Relaxed point defects in MgCd4Se5 (I-4)

Each is one defect in a periodic cell, named by the atoms that it adds and removes. Nearby atoms may have rearranged, and its site needn't be the most stable one. Unless it was free, the lattice is the bulk crystal's, which may come from another functional.

One Se vacancy (Cd20Mg5Se24, charge -2), relaxed in r2SCAN+rVV10:
49
Lattice="0 9.5887 0 -9.5887 0 0 -4.7944 4.7944 15.1634" pbc="T T T"
Cd -5.813 1.99 0.01
Cd -3.775 7.62 0.003
Cd -8.113 5.942 0.508
Cd -1.438 3.72 0.612
Se -7.73 0.919 1.483
Se -1.851 8.667 1.478
Se -3.878 2.916 1.558
Se -5.696 6.665 1.553
Cd -10.02 6.492 2.43
Cd -9.152 3.029 2.533
Cd -2.867 0.962 3.033
Mg -4.795 4.786 3.049
Cd -6.725 8.606 3.028
Se -6.875 3.821 4.272
Se -2.71 5.748 4.262
Se -10.512 1.862 4.622
Se -8.685 7.679 4.573
Se -4.8 9.58 4.583
Cd -5.857 2.017 5.935
Cd -3.732 7.55 5.925
Cd -1.952 3.882 5.97
Cd -7.645 5.7 5.967
Mg -9.587 9.554 6.035
Se -11.477 8.651 7.524
Se -7.713 10.514 7.523
Se -3.907 2.951 7.563
Se -9.593 4.793 7.583
Se -5.692 6.635 7.554
Mg -4.801 4.796 9.112
Cd -10.532 6.747 9.114
Cd -6.703 8.597 9.063
Cd -2.875 10.583 9.063
Cd -8.641 12.436 9.111
Se -6.679 3.846 10.597
Se -12.512 5.767 10.584
Se -4.794 9.595 10.604
Se -8.671 7.782 10.702
Se -10.501 11.404 10.701
Cd -11.519 13.416 12.127
Cd -7.64 5.799 12.157
Cd -13.362 7.716 12.23
Cd -5.833 11.468 12.224
Mg -9.585 9.592 12.36
Se -13.458 12.512 13.647
Se -9.589 4.807 13.657
Se -5.733 6.738 13.707
Se -11.596 8.865 13.825
Se -7.58 10.321 13.838
Mg -4.798 4.809 15.121

One Se vacancy (Cd20Mg5Se24, charge -1, atomic moments summing to 0.5 μB), relaxed in r2SCAN+rVV10:
49
Lattice="0 9.5887 0 -9.5887 0 0 -4.7944 4.7944 15.1634" pbc="T T T"
Cd -5.756 1.999 0.023
Cd -3.825 7.608 0.016
Cd -8.088 5.795 0.428
Cd -1.457 3.87 0.517
Se -7.748 1.017 1.483
Se -1.828 8.564 1.481
Se -3.789 2.919 1.563
Se -5.78 6.666 1.563
Cd -10.165 6.347 2.512
Cd -9.01 3.16 2.607
Mg -4.791 4.786 3.025
Cd -6.759 8.661 3.021
Cd -2.836 10.495 3.017
Se -6.843 3.841 4.294
Se -2.739 5.738 4.283
Se -10.481 1.902 4.537
Se -8.727 7.638 4.487
Se -4.799 9.583 4.551
Cd -3.741 7.577 5.945
Cd -5.847 1.996 5.957
Cd -1.948 3.858 5.982
Cd -7.652 5.73 5.977
Mg -9.589 9.558 5.968
Se -11.453 8.658 7.505
Se -7.735 10.508 7.502
Se -3.904 2.942 7.564
Se -9.593 4.794 7.574
Se -5.695 6.647 7.553
Mg -4.802 4.798 9.109
Cd -10.539 6.74 9.119
Cd -6.715 8.607 9.063
Cd -2.867 10.572 9.063
Cd -8.636 12.44 9.114
Se -6.681 3.874 10.615
Se -12.511 5.74 10.605
Se -4.795 9.594 10.609
Se -8.669 7.771 10.708
Se -10.504 11.415 10.706
Cd -7.637 5.819 12.195
Cd -13.374 7.698 12.211
Cd -5.82 11.487 12.203
Cd -11.528 13.392 12.168
Mg -9.584 9.593 12.331
Se -9.589 4.804 13.681
Se -13.471 12.48 13.721
Se -5.718 6.766 13.774
Se -11.582 8.83 13.809
Se -7.59 10.352 13.821
Mg -4.798 4.81 15.154

One interstitial Se atom (Cd20Mg5Se26, charge -2), loosely relaxed in r2SCAN+rVV10:
51
Lattice="0 9.5887 0 -9.5887 0 0 -4.7944 4.7944 15.1634" pbc="T T T"
Cd -2.042 3.851 -0.001
Cd -5.719 1.936 0.066
Cd -3.862 7.651 0.069
Se -9.573 4.783 1.311
Se -7.724 0.832 1.378
Se -1.852 8.755 1.377
Se -3.902 2.975 1.66
Se -5.68 6.609 1.659
Cd -8.959 2.694 2.83
Cd -10.184 6.885 2.804
Cd -6.637 8.671 3.049
Cd -2.944 10.5 3.049
Mg -4.781 4.798 3.386
Se -7.043 3.653 4.19
Se -2.512 5.931 4.156
Se -10.666 1.843 4.635
Se -8.506 7.745 4.633
Se -4.792 9.587 4.657
Cd -2.129 3.919 6.034
Cd -5.689 2.127 6.073
Se -4.784 4.834 6.062
Cd -7.446 5.692 6.063
Cd -3.9 7.462 6.07
Mg -9.586 9.587 6.064
Se -9.592 4.803 7.463
Se -11.433 8.509 7.494
Se -7.751 10.676 7.501
Se -3.671 2.54 7.93
Se -5.943 7.074 7.966
Mg -4.802 4.809 8.733
Cd -8.682 2.963 9.077
Cd -10.507 6.639 9.079
Cd -6.912 8.98 9.324
Cd -12.304 10.213 9.295
Se -6.612 3.909 10.467
Se -12.569 5.683 10.467
Se -10.432 11.451 10.741
Se -8.769 7.729 10.762
Se -4.8 9.594 10.812
Cd -11.526 3.868 12.059
Cd -7.653 5.722 12.063
Cd -3.852 7.545 12.124
Cd -5.738 11.642 12.13
Mg -9.594 9.599 12.232
Se -9.588 4.791 13.647
Se -11.47 8.589 13.6
Se -7.705 10.586 13.603
Se -5.789 6.679 13.685
Se -13.386 12.503 13.689
Mg -4.791 4.799 15.057
Cd -12.33 10.533 15.153

One interstitial Se atom (Cd20Mg5Se26, charge -1, atomic moments summing to 0.7 μB), loosely relaxed in r2SCAN+rVV10:
51
Lattice="0 9.5887 0 -9.5887 0 0 -4.7944 4.7944 15.1634" pbc="T T T"
Cd -1.974 3.846 0.09
Cd -3.837 7.623 0.057
Se -9.43 4.805 1.315
Se -7.778 0.906 1.477
Se -4.018 2.884 1.484
Se -1.892 8.735 1.453
Se -5.678 6.626 1.639
Cd -10.307 6.889 2.888
Cd -2.887 1.063 3.013
Cd -8.839 2.843 3.004
Cd -6.702 8.637 3.014
Mg -4.733 4.773 3.191
Se -2.16 4.914 3.6
Se -6.838 3.769 4.412
Se -4.829 9.698 4.541
Se -8.556 7.698 4.645
Se -10.541 1.696 4.67
Se -4.105 5.512 5.64
Cd -5.826 2.009 6.097
Cd -1.959 3.779 6.085
Cd -7.528 5.702 6.073
Mg -9.554 9.5 6.136
Cd -4.023 7.969 6.312
Se -9.602 4.818 7.546
Se -11.45 8.662 7.626
Se -7.773 10.592 7.595
Se -3.877 2.756 7.731
Se -5.99 6.874 7.905
Mg -4.823 4.834 8.917
Cd -8.675 2.946 9.139
Cd -10.601 6.667 9.122
Cd -12.473 10.478 9.239
Cd -6.949 8.796 9.33
Se -6.641 3.891 10.539
Se -12.6 5.693 10.534
Se -4.861 9.598 10.73
Se -10.516 11.469 10.71
Se -8.809 7.68 10.784
Cd -11.577 3.847 12.106
Cd -7.665 5.723 12.134
Cd -3.911 7.601 12.135
Mg -9.61 9.613 12.196
Cd -5.777 11.596 12.176
Se -11.476 8.57 13.531
Se -9.604 4.714 13.627
Se -7.716 10.521 13.63
Se -5.787 6.674 13.724
Se -13.437 12.509 13.722
Mg -4.809 4.802 15.137
Cd -10.629 6.63 15.118
Cd -12.276 10.523 15.072

One interstitial Mg atom (Cd20Mg6Se25, charge +2), relaxed in r2SCAN+rVV10:
51
Lattice="0 9.5887 0 -9.5887 0 0 -4.7944 4.7944 15.1634" pbc="T T T"
Se -1.855 8.643 1.408
Se -7.714 0.948 1.465
Se -3.886 2.97 1.512
Se -9.618 4.818 1.481
Se -5.706 6.676 1.532
Cd -2.871 0.974 2.797
Cd -8.608 2.914 2.925
Cd -6.771 8.588 2.92
Mg -4.821 4.798 2.994
Cd -10.519 6.765 2.986
Se -2.919 5.751 4.416
Se -6.721 3.91 4.463
Se -10.577 1.864 4.616
Se -8.627 7.727 4.563
Se -4.763 9.636 4.566
Cd -5.972 2.003 6.041
Cd -11.448 4.032 6.037
Cd -7.663 5.789 6.05
Cd -3.897 7.51 6.054
Mg -9.461 9.562 6.06
Mg -2.922 10.578 6.054
Se -3.831 2.857 7.543
Se -11.494 8.719 7.49
Se -9.566 4.852 7.603
Se -5.745 6.639 7.639
Se -7.732 10.528 7.605
Cd -8.629 2.906 9.14
Mg -4.798 4.783 9.1
Cd -6.704 8.611 9.116
Cd -10.535 6.695 9.202
Cd -12.438 10.554 9.31
Se -12.542 5.738 10.547
Se -6.652 3.879 10.554
Se -8.66 7.757 10.648
Se -4.829 9.594 10.654
Se -10.492 11.52 10.7
Cd -7.654 5.778 12.104
Mg -9.593 9.608 12.142
Cd -11.54 3.881 12.155
Cd -13.427 7.659 12.158
Cd -5.765 11.564 12.16
Se -9.583 4.826 13.626
Se -11.47 8.676 13.586
Se -7.72 10.541 13.579
Se -5.738 6.677 13.677
Se -13.448 12.525 13.693
Mg -4.784 4.821 15.123
Cd -10.562 6.746 15.122
Cd -6.738 8.645 15.099
Cd -12.45 10.562 15.136
Cd -8.635 12.466 15.11

Se in place of one Mg atom (Cd20Mg4Se26, charge -2), loosely relaxed in r2SCAN+rVV10:
50
Lattice="0 9.5887 0 -9.5887 0 0 -4.7944 4.7944 15.1634" pbc="T T T"
Cd -5.83 1.909 0.125
Cd -3.842 7.841 0.17
Cd -2.102 4.201 0.393
Se -7.843 0.83 1.37
Se -1.726 8.727 1.387
Se -5.75 6.651 1.599
Se -3.939 2.895 1.731
Se -9.521 4.848 1.7
Cd -8.555 2.717 2.976
Cd -1.007 6.882 3.039
Cd -6.759 8.708 2.965
Cd -2.8 10.42 3.006
Mg -4.852 4.813 3.113
Se -2.913 5.719 4.516
Se -10.489 1.834 4.596
Se -6.692 3.808 4.559
Se -8.616 7.701 4.619
Se -4.783 9.539 4.553
Cd -1.919 3.792 6.015
Cd -7.662 5.73 6.071
Cd -3.858 7.613 6.096
Mg -9.562 9.556 6.06
Cd -5.736 11.459 6.082
Se -11.446 8.621 7.501
Se -7.678 10.411 7.549
Se -3.826 2.87 7.603
Se -9.578 4.713 7.563
Se -5.726 6.602 7.661
Mg -4.779 4.71 9.108
Cd -10.518 6.693 9.055
Cd -12.423 10.507 9.097
Cd -8.633 12.348 9.083
Cd -6.709 8.555 9.199
Se -6.635 3.67 10.499
Se -12.416 5.583 10.484
Se -4.679 9.456 10.603
Se -8.656 7.548 10.663
Se -10.471 11.338 10.673
Cd -7.522 5.514 12.22
Cd -13.347 7.391 12.222
Mg -9.504 9.459 12.186
Cd -5.671 11.366 12.19
Cd -11.535 13.274 12.173
Se -6.301 7.809 13.357
Se -11.453 8.61 13.629
Se -9.633 4.841 13.656
Se -5.209 5.585 13.674
Se -7.832 10.736 13.654
Se -13.469 12.483 13.727
Cd -12.487 10.542 15.139

Se in place of one Mg atom (Cd20Mg4Se26, charge +1, atomic moments summing to 0.6 μB), relaxed in r2SCAN+rVV10:
50
Lattice="0 9.5887 0 -9.5887 0 0 -4.7944 4.7944 15.1634" pbc="T T T"
Cd -5.798 1.932 0.019
Cd -1.956 3.871 0.055
Cd -7.624 5.703 0.079
Se -7.756 0.921 1.44
Se -9.591 4.785 1.537
Se -3.885 2.92 1.554
Se -5.725 6.679 1.592
Se -1.96 8.598 1.554
Cd -8.602 2.835 3.043
Mg -4.789 4.794 3.045
Cd -6.743 8.666 3.016
Cd -2.868 1.055 3.098
Cd -10.484 6.667 3.14
Se -6.658 3.857 4.497
Se -2.925 5.73 4.509
Se -4.791 9.586 4.534
Se -10.497 1.888 4.609
Se -8.625 7.735 4.619
Cd -5.757 1.928 6.067
Cd -1.94 3.836 6.072
Cd -7.647 5.74 6.06
Cd -3.84 7.66 6.074
Mg -9.592 9.592 6.077
Se -11.473 8.67 7.526
Se -7.717 10.528 7.531
Se -3.871 2.923 7.621
Se -9.589 4.797 7.576
Se -5.727 6.663 7.619
Mg -4.806 4.79 9.078
Cd -10.561 6.736 9.065
Cd -6.745 8.616 9.058
Cd -2.87 10.559 9.075
Cd -8.648 12.443 9.087
Se -12.516 5.723 10.545
Se -6.68 3.866 10.552
Se -8.685 7.743 10.631
Se -4.803 9.568 10.587
Se -10.534 11.455 10.663
Cd -7.721 5.759 12.042
Cd -11.423 3.898 12.067
Cd -13.326 7.69 12.078
Mg -9.583 9.597 12.125
Cd -5.803 11.493 12.055
Se -5.774 6.773 13.584
Se -11.446 8.678 13.611
Se -7.699 10.511 13.594
Se -13.394 12.411 13.604
Se -9.565 4.817 13.67
Se -5.193 14.164 14.846
Cd -8.686 12.403 15.13

Se in place of one Mg atom (Cd20Mg4Se26, charge -1, atomic moments summing to 0.6 μB), loosely relaxed in r2SCAN+rVV10:
50
Lattice="0 9.5887 0 -9.5887 0 0 -4.7944 4.7944 15.1634" pbc="T T T"
Cd -7.608 5.68 0.084
Cd -3.815 7.725 0.111
Cd -5.831 1.871 0.157
Cd -1.985 4.055 0.182
Se -7.824 0.82 1.419
Se -1.763 8.659 1.427
Se -3.86 2.901 1.622
Se -9.532 4.761 1.647
Se -5.705 6.659 1.636
Cd -8.519 2.706 3.029
Cd -10.509 6.791 3.049
Cd -6.705 8.722 3.011
Cd -2.773 10.481 2.994
Mg -4.781 4.782 3.081
Se -6.654 3.847 4.544
Se -2.887 5.731 4.506
Se -10.489 1.855 4.613
Se -8.597 7.716 4.623
Se -4.738 9.595 4.558
Cd -1.916 3.818 6.031
Cd -7.671 5.732 6.078
Cd -3.845 7.636 6.064
Mg -9.581 9.56 6.065
Cd -5.728 11.501 6.083
Se -11.466 8.637 7.524
Se -7.701 10.482 7.528
Se -3.843 2.948 7.624
Se -9.605 4.776 7.599
Se -5.724 6.641 7.634
Mg -4.798 4.788 9.119
Cd -10.621 6.7 9.11
Cd -6.771 8.57 9.11
Cd -12.417 10.569 9.055
Cd -8.636 12.401 9.08
Se -6.668 3.792 10.529
Se -4.788 9.603 10.51
Se -12.534 5.683 10.633
Se -8.718 7.658 10.635
Se -10.507 11.425 10.668
Cd -7.739 5.6 12.112
Cd -13.315 7.755 12.086
Mg -9.565 9.543 12.148
Cd -5.742 11.464 12.149
Cd -11.56 13.333 12.198
Se -6.032 7.296 13.323
Se -7.771 10.609 13.622
Se -9.649 4.791 13.697
Se -11.402 8.607 13.654
Se -13.434 12.323 13.715
Se -5.365 5.035 14.073

Mg in place of one Se atom (Cd20Mg6Se24, charge +2), relaxed in r2SCAN+rVV10:
50
Lattice="0 9.5887 0 -9.5887 0 0 -4.7944 4.7944 15.1634" pbc="T T T"
Cd -1.552 3.911 0.183
Se -1.739 8.547 1.431
Se -7.739 1.148 1.5
Se -3.782 2.908 1.599
Se -5.716 6.794 1.57
Cd -8.796 3.391 2.542
Cd -10.44 6.573 2.924
Mg -4.964 4.829 2.998
Cd -6.815 8.767 3.007
Cd -2.853 10.295 3.04
Mg -1.96 3.768 3.124
Se -6.854 3.853 4.34
Se -10.506 1.948 4.511
Se -2.931 5.668 4.476
Se -8.69 7.689 4.517
Se -4.83 9.554 4.55
Cd -5.84 1.979 5.968
Cd -7.65 5.746 6
Mg -9.58 9.584 6.015
Cd -3.866 7.733 6.187
Cd -11.522 3.784 6.306
Se -11.418 8.669 7.511
Se -7.73 10.531 7.482
Se -3.961 2.866 7.626
Se -9.532 4.814 7.603
Se -5.738 6.612 7.595
Cd -6.693 8.639 9.021
Mg -4.792 4.778 9.12
Cd -10.51 6.751 9.12
Cd -12.399 10.555 9.106
Cd -8.576 12.447 9.122
Se -12.484 5.74 10.543
Se -6.65 3.877 10.619
Se -8.582 7.724 10.629
Se -4.774 9.59 10.575
Se -10.455 11.436 10.685
Cd -11.46 3.86 12.062
Cd -7.585 5.823 12.146
Cd -13.402 7.673 12.084
Mg -9.433 9.572 12.136
Cd -5.757 11.488 12.108
Se -9.517 4.781 13.638
Se -11.376 8.631 13.556
Se -13.44 12.563 13.64
Se -5.652 6.739 13.748
Se -7.569 10.426 13.729
Cd -12.026 10.778 14.808
Cd -10.555 6.664 15.104
Cd -8.537 12.434 15.128
Mg -14.282 4.847 15.157

Mg in place of one Se atom (Cd20Mg6Se24, charge +4), relaxed in r2SCAN+rVV10:
50
Lattice="0 9.5887 0 -9.5887 0 0 -4.7944 4.7944 15.1634" pbc="T T T"
Se -7.658 0.979 1.417
Se -1.826 8.545 1.37
Se -3.743 2.958 1.547
Se -5.776 6.694 1.496
Mg -4.951 4.846 2.939
Cd -2.957 10.297 2.898
Cd -6.708 8.643 2.95
Mg -2.01 3.732 3.182
Cd -8.252 2.386 3.45
Cd -1.153 7.244 3.467
Se -10.599 1.911 4.544
Se -2.934 5.639 4.491
Se -4.824 9.596 4.523
Se -6.622 3.945 4.574
Se -8.563 7.811 4.624
Cd -5.686 1.969 6.109
Cd -7.665 5.826 6.131
Cd -3.907 7.851 6.246
Mg -9.514 9.606 6.176
Cd -11.485 3.878 6.398
Se -11.403 8.659 7.512
Se -7.651 10.572 7.516
Se -5.699 6.655 7.618
Se -3.857 2.884 7.687
Se -9.5 4.841 7.652
Mg -4.739 4.816 9.102
Cd -6.689 8.644 9.056
Cd -12.371 10.531 9.12
Cd -8.564 12.444 9.131
Cd -10.497 6.772 9.153
Se -6.606 3.871 10.517
Se -12.466 5.765 10.529
Se -8.566 7.725 10.638
Se -4.757 9.594 10.555
Se -10.495 11.522 10.638
Cd -7.571 5.735 12.028
Cd -13.385 7.691 12.024
Mg -9.532 9.625 11.978
Cd -5.679 11.535 12.006
Cd -11.469 3.912 12.059
Se -11.37 8.633 13.495
Se -7.706 10.633 13.483
Se -9.495 4.809 13.601
Se -5.611 6.62 13.636
Se -13.456 12.601 13.605
Cd -7.106 8.428 14.542
Cd -12.066 10.782 14.668
Cd -10.578 6.678 14.996
Cd -8.667 12.439 15.111
Mg -14.334 4.797 15.161

Mg in place of one Se atom (Cd20Mg6Se24, charge -2), relaxed in r2SCAN+rVV10:
50
Lattice="0 9.5887 0 -9.5887 0 0 -4.7944 4.7944 15.1634" pbc="T T T"
Cd -5.735 2.048 0.005
Mg -9.574 9.57 0.024
Cd -3.906 7.563 0.13
Cd -8.768 5.56 0.414
Se -7.68 0.978 1.506
Se -3.618 3.103 1.462
Se -5.946 6.54 1.462
Se -1.886 8.657 1.501
Mg -1.416 4.459 2.278
Cd -9.594 6.924 2.687
Cd -8.787 3.063 2.915
Cd -6.61 8.604 2.943
Cd -2.782 1.051 2.958
Mg -4.819 4.837 2.985
Se -2.74 5.708 4.295
Se -6.639 3.791 4.457
Se -4.706 9.61 4.494
Se -10.508 1.755 4.725
Se -8.387 7.861 4.838
Cd -3.742 7.616 5.922
Cd -1.944 3.809 5.99
Cd -7.553 5.682 6.044
Cd -5.736 11.485 6.044
Mg -9.581 9.575 6.236
Se -9.568 4.771 7.527
Se -3.856 2.932 7.622
Se -5.614 6.673 7.602
Se -11.502 8.602 7.586
Se -7.649 10.514 7.615
Mg -4.75 4.808 9.108
Cd -10.513 6.67 9.093
Cd -6.676 8.576 9.143
Cd -2.925 10.535 9.105
Cd -8.67 12.427 9.104
Se -6.686 3.877 10.486
Se -12.45 5.689 10.583
Se -10.577 11.463 10.648
Se -8.694 7.742 10.681
Se -4.803 9.589 10.699
Cd -7.755 5.699 12.087
Cd -13.287 7.641 12.185
Mg -9.746 9.58 12.193
Cd -5.801 11.619 12.177
Cd -11.542 13.39 12.234
Se -5.685 6.46 13.49
Se -7.835 10.579 13.503
Se -9.594 4.795 13.735
Se -13.462 12.462 13.736
Se -11.59 8.822 13.797
Cd -6.066 8.806 14.644

Mg in place of one Se atom (Cd20Mg6Se24, charge -4), loosely relaxed in r2SCAN+rVV10:
50
Lattice="0 9.5887 0 -9.5887 0 0 -4.7944 4.7944 15.1634" pbc="T T T"
Mg -9.573 0.041 0.063
Cd -5.901 1.894 0.138
Cd -7.582 5.743 0.112
Cd -4.118 7.548 0.123
Se -2.066 8.786 1.26
Se -9.624 4.699 1.414
Se -7.703 0.719 1.626
Se -3.886 2.927 1.556
Se -5.931 6.796 1.86
Cd -10.074 7.119 2.706
Cd -8.563 2.823 2.972
Mg -4.762 4.84 3.036
Cd -3.001 10.478 3.102
Cd -7.836 8.293 3.994
Se -2.752 5.822 4.438
Se -5.011 9.394 4.42
Se -10.62 2.027 4.525
Se -6.499 3.63 4.477
Cd -7.164 6.055 5.531
Mg -9.854 6.883 5.456
Mg -9.257 9.86 5.787
Cd -3.794 7.722 5.998
Cd -1.998 3.89 6.097
Cd -5.62 11.322 6.059
Se -11.174 8.625 7.274
Se -9.489 4.92 7.42
Se -3.833 2.874 7.686
Se -5.521 6.639 7.702
Se -7.654 10.636 7.652
Cd -6.698 8.587 9.037
Cd -12.364 10.361 9.006
Cd -8.654 3.002 9.099
Cd -10.529 6.717 9.058
Mg -4.733 4.755 9.153
Se -6.657 3.909 10.609
Se -12.45 5.735 10.589
Se -4.803 9.634 10.606
Se -10.526 11.477 10.642
Se -8.658 7.726 10.653
Cd -13.394 7.719 12.112
Mg -9.598 9.606 12.119
Cd -7.713 5.759 12.183
Cd -5.785 11.522 12.191
Cd -11.543 13.392 12.173
Se -5.676 6.63 13.626
Se -11.435 8.66 13.617
Se -7.782 10.539 13.633
Se -9.646 4.81 13.691
Se -13.463 12.499 13.759
Cd -6.762 8.558 15.101

Mg in place of one Se atom (Cd20Mg6Se24, charge +1, atomic moments summing to 0.5 μB), relaxed in r2SCAN+rVV10:
50
Lattice="0 9.5887 0 -9.5887 0 0 -4.7944 4.7944 15.1634" pbc="T T T"
Mg -9.531 0.029 0.02
Cd -3.673 7.602 0.025
Cd -1.492 3.692 0.178
Se -7.779 1.165 1.507
Se -1.69 8.49 1.522
Se -3.859 2.904 1.621
Se -5.709 6.815 1.602
Cd -8.845 3.531 2.378
Cd -10.034 6.421 2.805
Mg -1.964 3.844 3.036
Cd -6.801 8.817 3.029
Cd -2.815 10.326 3.019
Mg -4.977 4.846 3.061
Se -6.908 3.857 4.331
Se -2.902 5.729 4.424
Se -10.504 2.036 4.478
Se -8.644 7.807 4.608
Se -4.796 9.598 4.555
Cd -5.853 2.014 5.948
Cd -7.654 5.778 5.988
Mg -9.612 9.689 6.015
Cd -3.87 7.707 6.133
Cd -1.987 3.861 6.229
Se -11.441 8.693 7.494
Se -7.727 10.551 7.496
Se -3.956 2.884 7.621
Se -9.554 4.817 7.582
Se -5.728 6.613 7.612
Cd -6.705 8.639 9.025
Mg -4.788 4.772 9.134
Cd -10.512 6.77 9.079
Cd -12.418 10.565 9.103
Cd -8.606 12.457 9.112
Se -12.451 5.717 10.54
Se -6.653 3.828 10.607
Se -8.615 7.74 10.637
Se -4.782 9.589 10.585
Se -10.466 11.426 10.694
Cd -11.46 3.839 12.106
Cd -7.65 5.772 12.092
Cd -13.38 7.658 12.07
Mg -9.451 9.581 12.188
Cd -5.795 11.454 12.161
Se -5.657 6.607 13.615
Se -11.414 8.647 13.6
Se -9.511 4.738 13.68
Se -13.452 12.536 13.663
Se -7.562 10.345 13.785
Cd -12.121 10.751 14.946
Cd -10.579 6.643 15.124

Mg in place of one Se atom (Cd20Mg6Se24, charge +3, atomic moments summing to 0.3 μB), relaxed in r2SCAN+rVV10:
50
Lattice="0 9.5887 0 -9.5887 0 0 -4.7944 4.7944 15.1634" pbc="T T T"
Se -1.814 8.601 1.396
Se -7.676 1.019 1.452
Se -5.745 6.72 1.545
Se -3.762 2.942 1.607
Mg -1.745 3.858 2.98
Mg -4.921 4.835 2.99
Cd -6.738 8.688 2.99
Cd -2.917 10.335 3.001
Cd -8.511 2.818 3.114
Cd -10.617 7.02 3.267
Se -6.659 3.888 4.532
Se -2.915 5.631 4.476
Se -10.607 1.919 4.568
Se -8.584 7.755 4.617
Se -4.816 9.547 4.556
Cd -5.736 1.925 6.082
Cd -7.645 5.769 6.107
Mg -9.537 9.61 6.101
Cd -3.847 7.725 6.182
Cd -11.521 3.835 6.325
Se -11.408 8.661 7.503
Se -7.693 10.548 7.524
Se -9.535 4.821 7.621
Se -5.7 6.644 7.617
Se -3.9 2.886 7.673
Cd -6.691 8.635 9.047
Mg -4.764 4.805 9.116
Cd -10.504 6.766 9.123
Cd -12.386 10.538 9.095
Cd -8.586 12.448 9.123
Se -12.47 5.756 10.533
Se -6.635 3.875 10.55
Se -8.583 7.724 10.633
Se -4.761 9.592 10.561
Se -10.5 11.495 10.652
Cd -13.382 7.689 12.042
Mg -9.526 9.605 12.024
Cd -5.699 11.525 12.03
Cd -11.48 3.893 12.069
Cd -7.602 5.759 12.067
Se -11.378 8.627 13.533
Se -7.691 10.599 13.538
Se -9.523 4.808 13.623
Se -5.627 6.64 13.647
Se -13.456 12.574 13.631
Cd -6.97 8.484 14.758
Cd -12.057 10.769 14.753
Cd -10.544 6.693 15.075
Cd -8.632 12.458 15.139
Mg -14.31 4.818 15.162

Mg in place of one Se atom (Cd20Mg6Se24, charge -1, atomic moments summing to 0.4 μB), relaxed in r2SCAN+rVV10:
50
Lattice="0 9.5887 0 -9.5887 0 0 -4.7944 4.7944 15.1634" pbc="T T T"
Cd -3.705 7.575 0.042
Cd -1.006 3.869 0.246
Cd -8.085 5.745 0.298
Se -7.548 0.84 1.37
Se -1.783 8.731 1.445
Se -5.742 6.645 1.47
Se -3.706 3.064 1.575
Cd -8.865 2.93 2.316
Cd -9.873 6.596 2.33
Mg -1.755 4.063 3.045
Mg -4.979 4.81 3.048
Cd -6.671 8.549 3.031
Cd -2.889 10.515 2.995
Se -6.984 3.806 4.257
Se -3.027 5.713 4.52
Se -8.7 7.784 4.548
Se -10.591 2.021 4.599
Se -4.802 9.622 4.565
Cd -5.911 2.031 5.921
Cd -7.719 5.755 5.91
Mg -9.614 9.655 6
Cd -3.875 7.708 6.129
Cd -2.073 3.888 6.254
Se -11.451 8.706 7.516
Se -7.743 10.533 7.509
Se -9.583 4.821 7.585
Se -5.797 6.622 7.584
Se -4.021 2.87 7.655
Mg -4.818 4.809 9.125
Cd -10.506 6.79 9.097
Cd -6.718 8.63 9.071
Cd -12.432 10.572 9.139
Cd -8.634 12.455 9.106
Se -12.457 5.726 10.518
Se -6.672 3.839 10.584
Se -4.781 9.571 10.609
Se -8.646 7.778 10.692
Se -10.455 11.422 10.713
Cd -11.449 3.855 12.133
Cd -7.616 5.792 12.111
Cd -13.255 7.681 12.132
Cd -5.757 11.502 12.187
Mg -9.466 9.612 12.315
Se -5.626 6.683 13.587
Se -13.387 12.511 13.613
Se -9.484 4.77 13.668
Se -11.452 8.793 13.721
Se -7.478 10.335 13.823
Mg -14.305 4.811 15.059
Cd -10.44 6.788 15.096

Cd in place of one Se atom (Cd21Mg5Se24, charge +4), relaxed in r2SCAN+rVV10:
50
Lattice="0 9.5887 0 -9.5887 0 0 -4.7944 4.7944 15.1634" pbc="T T T"
Se -7.723 1.03 1.386
Se -9.497 4.729 1.427
Se -1.883 8.761 1.371
Se -3.815 2.968 1.529
Se -5.65 6.632 1.46
Cd -1.333 6.546 2.432
Cd -6.334 8.835 2.518
Cd -2.883 0.998 2.946
Mg -4.811 4.784 2.935
Cd -8.583 2.874 3.021
Se -10.465 1.775 4.488
Se -6.647 3.923 4.454
Se -2.854 5.779 4.49
Se -4.83 9.655 4.461
Cd -2.018 3.594 5.92
Cd -5.755 1.975 5.979
Cd -4.085 7.747 5.982
Cd -10.65 6.635 6.205
Cd -7.375 5.257 6.494
Mg -9.85 10.161 6.556
Se -7.617 10.528 7.52
Se -3.881 2.913 7.576
Se -9.661 4.714 7.621
Se -11.557 8.623 7.596
Se -5.676 6.703 7.714
Mg -4.689 4.797 9.117
Cd -6.719 8.659 9.162
Cd -2.996 10.741 9.299
Cd -8.401 12.265 9.334
Cd -10.513 6.729 9.438
Se -6.564 3.925 10.575
Se -12.506 5.697 10.632
Se -10.487 11.471 10.623
Se -8.575 7.755 10.716
Se -4.797 9.557 10.656
Mg -9.561 9.62 12.148
Cd -5.716 11.54 12.142
Cd -7.619 5.753 12.158
Cd -13.391 7.646 12.183
Cd -11.46 13.415 12.16
Se -9.573 4.847 13.633
Se -11.432 8.689 13.552
Se -7.659 10.519 13.563
Se -5.696 6.654 13.665
Se -13.413 12.52 13.653
Cd -12.414 10.579 15.049
Cd -8.586 12.467 15.011
Mg -14.33 4.796 15.076
Cd -10.508 6.814 15.102
Cd -6.693 8.596 15.063
